Relaxed structures from a DFT study of Rh(CH3NC(CH3)NCH2) adsorbed on Al/Rh-terminated RhAl(110)

They can include metastable forms and reference structures, such as a clean host or a free molecule. Learned potentials proposed many of the starting structures, and made any amorphous part.

A slab (Al32C4H8N2Rh33), relaxed in rev-vdW-DF2 with the first 32 atoms held:
79
Lattice="10.3569 0 0 -3.4523 9.7646 0 0 0 25" pbc="T T F"
Rh 0.863 1.221 6
Al 3.452 1.221 6
Rh 6.042 1.221 6
Al 8.631 1.221 6
Al 0 3.662 6
Rh 2.589 3.662 6
Al 5.178 3.662 6
Rh 7.768 3.662 6
Rh -0.863 6.103 6
Al 1.726 6.103 6
Rh 4.315 6.103 6
Al 6.905 6.103 6
Al -1.726 8.544 6
Rh 0.863 8.544 6
Al 3.452 8.544 6
Rh 6.042 8.544 6
Al 0 0 8.114
Rh 2.589 0 8.114
Al 5.178 0 8.114
Rh 7.768 0 8.114
Rh -0.863 2.441 8.114
Al 1.726 2.441 8.114
Rh 4.315 2.441 8.114
Al 6.905 2.441 8.114
Al -1.726 4.882 8.114
Rh 0.863 4.882 8.114
Al 3.452 4.882 8.114
Rh 6.042 4.882 8.114
Rh -2.589 7.324 8.114
Al 0 7.324 8.114
Rh 2.589 7.324 8.114
Al 5.179 7.324 8.114
Rh 0.861 1.22 10.173
Al 3.446 1.21 10.232
Rh 6.045 1.23 10.201
Al 8.628 1.237 10.227
Al -0.001 3.671 10.233
Rh 2.581 3.66 10.179
Rh 7.731 3.676 10.239
Rh -0.864 6.107 10.178
Rh 4.352 6.075 10.219
Rh 0.86 8.542 10.174
Al 3.442 8.531 10.23
Rh 6.042 8.544 10.181
Al -1.718 8.555 10.228
Al 5.182 3.657 10.284
Al 1.727 6.11 10.266
Al 6.907 6.101 10.268
Rh 7.759 0.014 12.204
Rh 4.28 2.385 12.235
Rh -0.849 2.455 12.217
Rh -2.544 7.369 12.227
Rh 2.579 -0.001 12.251
Rh 0.837 4.879 12.262
Rh 2.564 7.369 12.267
Al 0.017 0.032 12.405
Al 3.367 4.767 12.356
Al -1.699 4.911 12.376
Rh 6.033 4.911 12.414
Al 5.214 7.427 12.376
Al 1.691 9.737 12.405
Al 1.697 2.417 12.459
Al 0.027 7.34 12.468
Al 6.879 2.444 12.579
Rh 4.216 6.131 14.095
N 7.053 2.531 14.516
N 6.595 4.786 14.462
H 7.442 0.478 14.566
H 6.645 6.845 14.918
C 6.031 5.939 15.044
C 6.902 3.687 15.16
C 7.449 1.341 15.261
H 8.473 1.419 15.665
H 6.747 1.115 16.081
H 5.661 5.806 16.08
C 7.139 3.779 16.644
H 7.991 3.151 16.936
H 7.346 4.809 16.949
H 6.259 3.417 17.202

A slab (Al32C4H8N2Rh33), relaxed in rev-vdW-DF2 with the first 32 atoms held:
79
Lattice="10.3569 0 0 -3.4523 9.7646 0 0 0 25" pbc="T T F"
Rh 0.863 1.221 6
Al 3.452 1.221 6
Rh 6.042 1.221 6
Al 8.631 1.221 6
Al 0 3.662 6
Rh 2.589 3.662 6
Al 5.178 3.662 6
Rh 7.768 3.662 6
Rh -0.863 6.103 6
Al 1.726 6.103 6
Rh 4.315 6.103 6
Al 6.905 6.103 6
Al -1.726 8.544 6
Rh 0.863 8.544 6
Al 3.452 8.544 6
Rh 6.042 8.544 6
Al 0 0 8.114
Rh 2.589 0 8.114
Al 5.178 0 8.114
Rh 7.768 0 8.114
Rh -0.863 2.441 8.114
Al 1.726 2.441 8.114
Rh 4.315 2.441 8.114
Al 6.905 2.441 8.114
Al -1.726 4.882 8.114
Rh 0.863 4.882 8.114
Al 3.452 4.882 8.114
Rh 6.042 4.882 8.114
Rh -2.589 7.324 8.114
Al 0 7.324 8.114
Rh 2.589 7.324 8.114
Al 5.179 7.324 8.114
Rh 6.031 1.217 10.186
Rh 0.831 1.251 10.213
Rh 7.771 3.645 10.202
Rh 2.59 3.663 10.195
Rh -0.859 6.115 10.174
Al 1.735 6.112 10.236
Rh 4.342 6.08 10.209
Al 6.911 6.099 10.231
Rh 0.859 8.549 10.188
Al 3.44 8.523 10.226
Rh 6.044 8.538 10.178
Al 3.439 1.213 10.26
Al 8.624 1.224 10.252
Al -0.001 3.67 10.259
Al 5.188 3.664 10.267
Al -1.711 8.575 10.258
Rh 0.87 4.946 12.243
Rh -2.58 7.328 12.221
Rh 4.278 9.697 12.207
Rh 2.587 0.035 12.299
Rh 4.326 2.439 12.254
Rh 9.452 2.462 12.294
Al -1.698 4.928 12.317
Rh 6.097 4.933 12.306
Rh 2.589 7.316 12.253
Al 6.85 2.358 12.402
Al 1.759 2.523 12.431
Al 3.483 4.9 12.439
Al 5.156 7.299 12.446
Al 0.01 7.382 12.448
Al 6.857 9.664 12.363
Al 1.694 9.734 12.459
N 7.98 2.923 13.939
Rh 0.654 1.257 14.104
C 7.426 4.307 14.085
H 8.149 4.947 14.632
H 6.489 4.351 14.664
C 8.221 2.229 15.124
N 9.345 1.59 15.299
H 6.202 2.653 15.764
C 7.111 2.172 16.141
H 6.867 1.121 16.366
H 0.138 0.301 16.492
C 9.488 0.747 16.489
H 5.304 9.687 16.486
H 7.399 2.652 17.09
H 9.372 1.329 17.417

A slab (Al32C4H8N2Rh33), relaxed in rev-vdW-DF2 with the first 32 atoms held:
79
Lattice="10.3569 0 0 -3.4523 9.7646 0 0 0 25" pbc="T T F"
Rh 0.863 1.221 6
Al 3.452 1.221 6
Rh 6.042 1.221 6
Al 8.631 1.221 6
Al 0 3.662 6
Rh 2.589 3.662 6
Al 5.178 3.662 6
Rh 7.768 3.662 6
Rh -0.863 6.103 6
Al 1.726 6.103 6
Rh 4.315 6.103 6
Al 6.905 6.103 6
Al -1.726 8.544 6
Rh 0.863 8.544 6
Al 3.452 8.544 6
Rh 6.042 8.544 6
Al 0 0 8.114
Rh 2.589 0 8.114
Al 5.178 0 8.114
Rh 7.768 0 8.114
Rh -0.863 2.441 8.114
Al 1.726 2.441 8.114
Rh 4.315 2.441 8.114
Al 6.905 2.441 8.114
Al -1.726 4.882 8.114
Rh 0.863 4.882 8.114
Al 3.452 4.882 8.114
Rh 6.042 4.882 8.114
Rh -2.589 7.324 8.114
Al 0 7.324 8.114
Rh 2.589 7.324 8.114
Al 5.179 7.324 8.114
Rh 0.85 1.216 10.204
Al 3.458 1.23 10.226
Rh 6.071 1.208 10.198
Al -0.009 3.663 10.235
Rh 2.584 3.668 10.18
Rh 7.756 3.667 10.188
Rh -0.862 6.101 10.174
Al 1.721 6.104 10.248
Rh 4.314 6.105 10.187
Al 6.902 6.097 10.241
Al -1.729 8.547 10.23
Rh 0.872 8.537 10.181
Rh 6.032 8.563 10.218
Al 8.629 1.216 10.279
Al 5.185 3.668 10.263
Al 3.452 8.543 10.266
Rh 2.588 0.017 12.216
Rh 4.306 2.439 12.245
Rh -0.874 2.478 12.243
Rh 0.816 4.883 12.249
Rh -2.571 7.329 12.218
Rh 6.068 4.881 12.289
Rh 2.526 7.33 12.262
Al 5.229 7.342 12.344
Al 5.132 0.026 12.382
Rh 7.695 0.011 12.358
Al 1.721 2.457 12.382
Al 6.885 2.464 12.441
Al 3.371 4.822 12.384
Al 8.611 4.891 12.443
Al -0.016 7.333 12.407
Al 0 0.028 12.599
Rh 4.306 6.112 14.151
N 4.567 9.082 14.393
N 10.185 0.114 14.553
H 2.681 8.176 14.62
H 1.821 0.728 14.693
C 3.751 8.003 14.814
C 5.65 9.392 15.143
C 0.983 0.488 15.367
H 3.929 7.657 15.856
H 0.777 1.379 15.984
H -2.137 9.428 16.017
C 5.636 9.179 16.634
H 6.165 8.249 16.906
H 4.614 9.128 17.024
H 9.607 0.241 17.134

A slab (Al32C4H8N2Rh33), relaxed in rev-vdW-DF2 with the first 32 atoms held:
79
Lattice="10.3569 0 0 -3.4523 9.7646 0 0 0 25" pbc="T T F"
Rh 0.863 1.221 6
Al 3.452 1.221 6
Rh 6.042 1.221 6
Al 8.631 1.221 6
Al 0 3.662 6
Rh 2.589 3.662 6
Al 5.178 3.662 6
Rh 7.768 3.662 6
Rh -0.863 6.103 6
Al 1.726 6.103 6
Rh 4.315 6.103 6
Al 6.905 6.103 6
Al -1.726 8.544 6
Rh 0.863 8.544 6
Al 3.452 8.544 6
Rh 6.042 8.544 6
Al 0 0 8.114
Rh 2.589 0 8.114
Al 5.178 0 8.114
Rh 7.768 0 8.114
Rh -0.863 2.441 8.114
Al 1.726 2.441 8.114
Rh 4.315 2.441 8.114
Al 6.905 2.441 8.114
Al -1.726 4.882 8.114
Rh 0.863 4.882 8.114
Al 3.452 4.882 8.114
Rh 6.042 4.882 8.114
Rh -2.589 7.324 8.114
Al 0 7.324 8.114
Rh 2.589 7.324 8.114
Al 5.179 7.324 8.114
Rh 0.843 1.243 10.193
Al 3.454 1.22 10.235
Rh 6.059 1.204 10.198
Rh 7.788 3.647 10.192
Rh 2.584 3.665 10.177
Al 5.175 3.663 10.242
Rh -0.863 6.102 10.173
Al 1.718 6.102 10.234
Rh 4.308 6.106 10.181
Rh 0.864 8.544 10.18
Rh 6.027 8.56 10.205
Al 8.625 1.219 10.29
Al -0.005 3.664 10.269
Al 6.908 6.111 10.26
Al -1.724 8.534 10.262
Al 3.454 8.552 10.284
Rh 2.621 0.016 12.247
Rh 4.297 2.442 12.244
Rh 0.867 4.894 12.249
Rh 6.036 4.863 12.25
Rh 2.531 7.305 12.248
Al 0.101 0.07 12.348
Rh -2.574 7.302 12.297
Al 5.168 0.005 12.418
Rh 7.729 0.07 12.383
Rh 9.452 2.444 12.387
Al 1.74 2.455 12.39
Al 6.844 2.47 12.38
Al 3.437 4.864 12.44
Al 8.618 4.914 12.378
Al 5.096 7.224 12.356
Al -0.037 7.322 12.449
Rh 6.097 8.443 14.081
N 9.276 2.283 14.537
N 8.157 0.218 14.599
H 0.222 3.921 14.695
H 3.564 8.252 15.015
C 8.655 1.352 15.223
C -0.544 3.419 15.3
C 4.45 8.821 15.312
H -1.335 4.162 15.511
H -0.087 3.103 16.25
H 4.721 8.774 16.373
C 8.352 1.522 16.693
H 8.18 2.577 16.937
H 7.455 0.957 16.965
H 9.185 1.165 17.322

A slab (Al32C4H8N2Rh33), relaxed in rev-vdW-DF2 with the first 32 atoms held:
79
Lattice="10.3569 0 0 -3.4523 9.7646 0 0 0 25" pbc="T T F"
Rh 0.863 1.221 6
Al 3.452 1.221 6
Rh 6.042 1.221 6
Al 8.631 1.221 6
Al 0 3.662 6
Rh 2.589 3.662 6
Al 5.178 3.662 6
Rh 7.768 3.662 6
Rh -0.863 6.103 6
Al 1.726 6.103 6
Rh 4.315 6.103 6
Al 6.905 6.103 6
Al -1.726 8.544 6
Rh 0.863 8.544 6
Al 3.452 8.544 6
Rh 6.042 8.544 6
Al 0 0 8.114
Rh 2.589 0 8.114
Al 5.178 0 8.114
Rh 7.768 0 8.114
Rh -0.863 2.441 8.114
Al 1.726 2.441 8.114
Rh 4.315 2.441 8.114
Al 6.905 2.441 8.114
Al -1.726 4.882 8.114
Rh 0.863 4.882 8.114
Al 3.452 4.882 8.114
Rh 6.042 4.882 8.114
Rh -2.589 7.324 8.114
Al 0 7.324 8.114
Rh 2.589 7.324 8.114
Al 5.179 7.324 8.114
Rh 0.887 1.216 10.199
Rh 6.044 1.225 10.183
Al 8.632 1.228 10.23
Al 0.006 3.652 10.231
Rh 2.596 3.656 10.19
Al 5.181 3.674 10.243
Rh 7.762 3.672 10.183
Rh -0.883 6.109 10.203
Rh 4.316 6.104 10.191
Al -1.737 8.529 10.243
Rh 6.048 8.52 10.179
Rh 0.837 8.559 10.194
Al 3.451 1.238 10.261
Al 1.738 6.107 10.266
Al 6.898 6.098 10.258
Al 3.445 8.533 10.256
Rh 7.793 0.009 12.235
Rh -0.855 2.456 12.234
Rh 4.326 2.479 12.243
Rh 0.882 4.792 12.237
Al 10.294 0.04 12.302
Rh 6.059 4.9 12.266
Rh 2.629 7.323 12.297
Rh -0.905 9.713 12.286
Al 5.271 0.08 12.367
Al 6.937 2.465 12.424
Al -1.729 4.89 12.441
Al 3.452 4.898 12.416
Al 0.045 7.16 12.392
Al 5.188 7.326 12.447
Rh -2.564 7.399 12.389
Al 1.736 2.364 12.745
Rh 0.742 8.672 14.053
N -1.386 9.389 14.301
C -2.2 8.161 14.421
N 1.818 1.919 14.69
H -1.655 7.359 14.938
H 7.205 8.362 14.935
C 1.808 0.679 15.147
H 1.657 3.969 15.067
C 1.682 3.027 15.636
H 0.747 2.962 16.215
H 2.536 3.065 16.333
C 1.491 0.373 16.583
H 0.435 0.608 16.802
H -1.781 9.081 16.808
H 2.106 0.991 17.254
